Relaxed structures: Fm-3m Al(111) on P-6m2 ZrTe(11-20)

7 cells of Al(111) on 2 of ZrTe(11-20), with [12-3] along [1-101]; the film is strained by +4.1% and +1.7% in the plane and −2.1% along its normal. The learned potential PET-MAD placed the film on the substrate, for up to three pairs of terminations. DFT then relaxed up to 6 Å on each side of the interface, with the rest of the substrate held and the rest of the film rigid, and the same atoms of each slab alone.

The interface (Al42Te14Zr14), relaxed in r2SCAN+rVV10:
70
Lattice="3.8735 6.5565 0 -3.8735 6.5565 0 0 0 38.4" pbc="T T F"
Te -1.938 4.064 6.504
Te 1.936 4.064 6.504
Zr -0.004 6.012 7.401
Zr -0.004 12.568 7.401
Zr 0.001 3.297 8.723
Zr 0.001 9.854 8.723
Te -1.938 7.626 8.76
Te 1.936 7.626 8.76
Te -1.937 4.335 10.648
Te 1.936 4.335 10.648
Zr 0 6.511 10.666
Zr 0 13.068 10.666
Zr 0 3.278 12.553
Te -1.937 7.649 12.553
Te 1.937 7.649 12.553
Zr 0 9.835 12.553
Te -1.936 4.373 14.438
Te 1.931 4.369 14.437
Zr -0.004 6.556 14.445
Zr 3.872 6.555 14.451
Zr -0.011 3.224 16.284
Zr 0.006 9.798 16.28
Te -1.935 7.595 16.399
Te 1.921 7.588 16.409
Te -1.932 4.26 18.226
Te 1.928 4.255 18.168
Zr -0.018 6.472 18.315
Zr -0.004 13.002 18.276
Al -0.66 2.277 20.324
Al -2.227 7.192 20.499
Al 0.255 8.359 20.523
Al 2.186 6.351 20.633
Al 0.497 11.173 20.704
Al 1.855 3.407 20.76
Al -0.309 5.211 20.82
Al -0.365 0.932 22.846
Al 1.335 9.398 22.821
Al -2.045 5.632 22.884
Al -1.47 8.41 22.909
Al 0.156 3.688 22.954
Al 0.726 6.631 22.952
Al -0.99 11.273 22.964
Al 0.742 2.199 25.198
Al -1.471 4.072 25.198
Al 1.295 5.009 25.198
Al -0.918 6.882 25.198
Al 1.849 7.819 25.198
Al -0.365 9.692 25.198
Al 0.189 12.502 25.198
Al -0.918 2.511 27.446
Al 1.849 3.448 27.446
Al -0.365 5.321 27.446
Al 2.402 6.258 27.446
Al -2.578 7.194 27.446
Al 0.189 8.131 27.446
Al 0.742 10.941 27.446
Al -0.352 0.941 29.689
Al 0.201 3.751 29.689
Al -2.012 5.624 29.689
Al 0.755 6.561 29.689
Al -1.459 8.434 29.689
Al 1.308 9.37 29.689
Al -0.905 11.244 29.689
Al 0.757 2.191 31.968
Al -1.456 4.064 31.968
Al 1.311 5 31.968
Al -0.903 6.874 31.968
Al 1.864 7.81 31.968
Al -0.35 9.684 31.968
Al 0.204 12.494 31.968

The strained slab of Fm-3m Al(111) alone (Al42), relaxed in r2SCAN+rVV10:
42
Lattice="3.8735 6.5565 0 -3.8735 6.5565 0 0 0 25.6" pbc="T T F"
Al -0.93 2.466 7.077
Al 1.837 3.403 7.077
Al -0.377 5.276 7.077
Al 2.39 6.213 7.077
Al -2.59 7.15 7.077
Al 0.177 8.086 7.077
Al 0.73 10.896 7.077
Al -0.379 0.919 9.382
Al 0.174 3.729 9.382
Al -2.039 5.603 9.382
Al 0.728 6.539 9.382
Al -1.486 8.413 9.382
Al 1.281 9.349 9.382
Al -0.932 11.223 9.382
Al 0.731 2.178 11.675
Al -1.482 4.051 11.675
Al 1.285 4.988 11.675
Al -0.929 6.861 11.675
Al 1.838 7.798 11.675
Al -0.376 9.671 11.675
Al 0.178 12.481 11.675
Al -0.929 2.49 13.924
Al 1.838 3.427 13.924
Al -0.376 5.3 13.924
Al 2.391 6.237 13.924
Al -2.589 7.174 13.924
Al 0.178 8.11 13.924
Al 0.731 10.92 13.924
Al -0.363 0.92 16.167
Al 0.191 3.73 16.167
Al -2.023 5.603 16.167
Al 0.744 6.54 16.167
Al -1.469 8.413 16.167
Al 1.297 9.35 16.167
Al -0.916 11.223 16.167
Al 0.746 2.17 18.445
Al -1.467 4.043 18.445
Al 1.3 4.98 18.445
Al -0.914 6.853 18.445
Al 1.853 7.79 18.445
Al -0.36 9.663 18.445
Al 0.193 12.473 18.445
